Relaxed structures: Cu(111) on TiC(110) (rock salt structure)

The metal film is strained to fit the substrate, and the learned potential PET-MAD placed it. DFT then relaxed the substrate's upper half and the film's two nearest planes, with the rest of the film rigid.

The substrate's slab alone (30 C and 30 Ti atoms), relaxed in r2SCAN+rVV10:
60
Lattice="-6.1106 4.3209 0 -3.0553 -8.6417 0 0 0 26.8662" pbc="T T F"
C -3.056 -6.48 5.5
C -6.112 -2.159 5.5
C -3.056 -2.159 5.5
C -6.112 2.162 5.5
C -3.056 2.162 5.5
Ti -6.11 -4.321 5.62
Ti -3.055 -4.321 5.62
Ti -6.11 0 5.62
Ti -3.055 0 5.62
Ti -6.11 4.321 5.62
Ti -4.583 -6.481 6.975
C -7.638 -4.32 6.951
C -4.583 -4.32 6.951
C -1.527 -4.32 6.951
Ti -7.639 -2.16 6.975
Ti -4.583 -2.16 6.975
Ti -1.528 -2.16 6.975
C -4.583 0.001 6.951
C -1.527 0.001 6.951
Ti -4.583 2.16 6.975
C -3.055 -6.481 8.559
Ti -6.111 -4.321 8.559
Ti -3.055 -4.321 8.559
C -6.111 -2.161 8.559
C -3.055 -2.161 8.559
Ti -6.111 0 8.559
Ti -3.055 0 8.559
Ti 0 0 8.559
C -6.111 2.16 8.559
C -3.055 2.16 8.559
Ti -4.583 -6.481 10.003
C -7.638 -4.321 10.025
C -4.583 -4.321 10.025
C -1.527 -4.321 10.025
Ti -7.638 -2.16 10.003
Ti -4.583 -2.16 10.003
Ti -1.527 -2.16 10.003
C -4.583 0 10.025
C -1.527 0 10.025
Ti -4.583 2.16 10.003
C -3.055 -6.481 11.639
Ti -6.111 -4.321 11.625
Ti -3.055 -4.321 11.625
C -6.11 -2.16 11.639
C -3.055 -2.16 11.639
Ti -6.111 0 11.625
Ti -3.055 0 11.625
Ti 0 0 11.625
C -6.11 2.161 11.639
C -3.055 2.161 11.639
Ti -4.583 -6.481 12.959
Ti -7.638 -2.16 12.959
Ti -4.583 -2.16 12.959
Ti -1.528 -2.16 12.959
Ti -4.583 2.161 12.959
C -7.638 -4.321 13.073
C -4.583 -4.321 13.073
C -1.527 -4.321 13.073
C -4.583 0 13.073
C -1.527 0 13.073

The strained film alone (48 Cu atoms), relaxed in r2SCAN+rVV10:
48
Lattice="-6.1106 4.3209 0 -3.0553 -8.6417 0 0 0 26.8662" pbc="T T F"
Cu -4.625 -5.933 15.431
Cu -2.333 -4.853 15.431
Cu -6.662 -4.492 15.431
Cu -4.37 -3.412 15.431
Cu -8.699 -3.052 15.431
Cu -2.079 -2.332 15.431
Cu -6.407 -1.972 15.431
Cu -4.116 -0.892 15.431
Cu -1.824 0.188 15.431
Cu -6.152 0.549 15.431
Cu -3.861 1.629 15.431
Cu -5.898 3.069 15.431
Cu -4.034 -7.258 17.478
Cu -6.071 -5.817 17.478
Cu -3.78 -4.737 17.478
Cu -8.108 -4.377 17.478
Cu -1.488 -3.657 17.478
Cu -5.817 -3.297 17.478
Cu -3.525 -2.217 17.478
Cu -7.853 -1.857 17.478
Cu -1.234 -1.136 17.478
Cu -5.562 -0.776 17.478
Cu -3.27 0.304 17.478
Cu -5.307 1.744 17.478
Cu -3.189 -6.06 19.53
Cu -5.226 -4.62 19.53
Cu -2.934 -3.54 19.53
Cu -7.263 -3.18 19.53
Cu -4.971 -2.1 19.53
Cu -2.68 -1.019 19.53
Cu -7.008 -0.659 19.53
Cu -0.388 0.061 19.53
Cu -4.717 0.421 19.53
Cu -2.425 1.501 19.53
Cu -6.753 1.861 19.53
Cu -4.462 2.941 19.53
Cu -4.632 -5.94 21.586
Cu -2.34 -4.86 21.586
Cu -6.669 -4.5 21.586
Cu -4.377 -3.42 21.586
Cu -8.705 -3.06 21.586
Cu -2.086 -2.34 21.586
Cu -6.414 -1.98 21.586
Cu -4.122 -0.899 21.586
Cu -1.831 0.181 21.586
Cu -6.159 0.541 21.586
Cu -3.868 1.621 21.586
Cu -5.905 3.061 21.586
